Relaxed surfaces of Hf4Ru5In (P4/mmm)

Miller indices refer to the conventional cell with roughly a = 3.2 Å, c = 16.1 Å. A slab's termination, or an adsorbate's site, needn't be the most stable one. Unless it was free, the lattice is the bulk crystal's, which may come from another functional.

A (001) slab (8 Hf, 2 In and 10 Ru atoms), relaxed in RPBE:
20
Lattice="4.6302 0 0 0 4.6302 0 0 0 31.2578" pbc="T T F"
In 0 0 7.639
Ru 2.315 0 9.284
Ru 0 2.315 9.284
Hf 2.315 2.315 10.636
Hf 0 0 10.745
Ru 2.315 0 12.418
Ru 0 2.315 12.418
Hf 0 0 14.006
Hf 2.315 2.315 13.963
Ru 2.315 0 15.629
Ru 0 2.315 15.629
Hf 0 0 17.295
Hf 2.315 2.315 17.252
Ru 2.315 0 18.84
Ru 0 2.315 18.84
Hf 2.315 2.315 20.513
Hf 0 0 20.622
Ru 2.315 0 21.974
Ru 0 2.315 21.974
In 2.315 2.315 23.618

A (001) slab with H2O added as an adsorbate (2 H, 16 Hf, 4 In, 1 O and 20 Ru atoms), relaxed in RPBE with the first 22 atoms held:
43
Lattice="4.6302 4.6302 0 -4.6302 4.6302 0 0 0 31.2578" pbc="T T F"
In 0 0 6.389
In 0 4.63 6.389
Ru 0 2.315 8.034
Ru -2.315 4.63 8.034
Ru 2.315 4.63 8.034
Ru 0 6.945 8.034
Hf -2.315 2.315 9.386
Hf 2.315 2.315 9.386
Hf 0 0 9.495
Hf 0 4.63 9.495
Ru 0 2.315 11.168
Ru -2.315 4.63 11.168
Ru 2.315 4.63 11.168
Ru 0 6.945 11.168
Hf -2.315 2.315 12.713
Hf 2.315 2.315 12.713
Hf 0 0 12.756
Hf 0 4.63 12.756
Ru 0 2.315 14.379
Ru -2.315 4.63 14.379
Ru 2.315 4.63 14.379
Ru 0 6.945 14.379
Hf 0 0 16.049
Hf -2.315 2.315 16.008
Hf 2.315 2.315 16.008
Hf 0 4.63 16.049
Ru 0 2.315 17.59
Ru -2.315 4.63 17.591
Ru 2.315 4.63 17.591
Ru 0 6.945 17.591
Hf -2.313 6.944 19.268
Hf 2.315 6.944 19.268
Hf -4.629 4.63 19.383
Hf 0.001 4.63 19.38
Ru 0.001 2.315 20.725
Ru -2.315 4.627 20.725
Ru 2.317 4.628 20.726
Ru 0.001 6.946 20.727
In -2.314 6.94 22.364
In 2.316 6.942 22.367
H -0.02 0.088 23.905
O -0.026 0.495 24.79
H -0.156 9.003 25.39

A (001) slab with NH3 added as an adsorbate (3 H, 16 Hf, 4 In, 1 N and 20 Ru atoms), relaxed in RPBE with the first 22 atoms held:
44
Lattice="4.6302 4.6302 0 -4.6302 4.6302 0 0 0 31.2578" pbc="T T F"
In 0 0 6.389
In 0 4.63 6.389
Ru 0 2.315 8.034
Ru -2.315 4.63 8.034
Ru 2.315 4.63 8.034
Ru 0 6.945 8.034
Hf -2.315 2.315 9.386
Hf 2.315 2.315 9.386
Hf 0 0 9.495
Hf 0 4.63 9.495
Ru 0 2.315 11.168
Ru -2.315 4.63 11.168
Ru 2.315 4.63 11.168
Ru 0 6.945 11.168
Hf -2.315 2.315 12.713
Hf 2.315 2.315 12.713
Hf 0 0 12.756
Hf 0 4.63 12.756
Ru 0 2.315 14.379
Ru -2.315 4.63 14.379
Ru 2.315 4.63 14.379
Ru 0 6.945 14.379
Hf 0 0 16.049
Hf -2.315 2.315 16.008
Hf 2.315 2.315 16.008
Hf 0 4.63 16.05
Ru 0.001 2.315 17.591
Ru -2.315 4.629 17.591
Ru 2.315 4.629 17.591
Ru 0.001 6.945 17.591
Hf -2.318 2.318 19.268
Hf 2.312 2.318 19.267
Hf -4.629 4.629 19.382
Hf 0.001 4.629 19.385
Ru -0.006 2.309 20.729
Ru -2.312 4.643 20.728
Ru 2.321 4.636 20.729
Ru -0.013 6.942 20.728
In -2.337 2.337 22.352
In -2.309 6.939 22.37
H 0.355 3.115 24.718
H 1.515 4.275 24.718
N 1.363 3.267 24.803
H 1.645 2.986 25.745

A (001) slab with NH3 added as an adsorbate (3 H, 16 Hf, 4 In, 1 N and 20 Ru atoms), relaxed in RPBE with the first 22 atoms held:
44
Lattice="4.6302 4.6302 0 -4.6302 4.6302 0 0 0 31.2578" pbc="T T F"
In 0 0 6.389
In 0 4.63 6.389
Ru 0 2.315 8.034
Ru -2.315 4.63 8.034
Ru 2.315 4.63 8.034
Ru 0 6.945 8.034
Hf -2.315 2.315 9.386
Hf 2.315 2.315 9.386
Hf 0 0 9.495
Hf 0 4.63 9.495
Ru 0 2.315 11.168
Ru -2.315 4.63 11.168
Ru 2.315 4.63 11.168
Ru 0 6.945 11.168
Hf -2.315 2.315 12.713
Hf 2.315 2.315 12.713
Hf 0 0 12.756
Hf 0 4.63 12.756
Ru 0 2.315 14.379
Ru -2.315 4.63 14.379
Ru 2.315 4.63 14.379
Ru 0 6.945 14.379
Hf 0 0 16.049
Hf -2.315 2.315 16.008
Hf 2.315 2.315 16.008
Hf 0 4.63 16.049
Ru 0 2.315 17.591
Ru -2.315 4.63 17.59
Ru 2.315 4.63 17.591
Ru 0 6.945 17.591
Hf -2.314 2.315 19.267
Hf 2.316 2.315 19.267
Hf -4.629 4.63 19.381
Hf 0.001 4.63 19.381
Ru 0.001 2.315 20.725
Ru -2.314 4.63 20.723
Ru 2.317 4.63 20.724
Ru 0.001 6.946 20.725
In -2.315 2.318 22.365
In -2.315 6.942 22.365
H 0.078 0.814 25.573
H 0.078 8.446 25.573
N -4.119 4.63 26.015
H -4.454 4.63 26.981
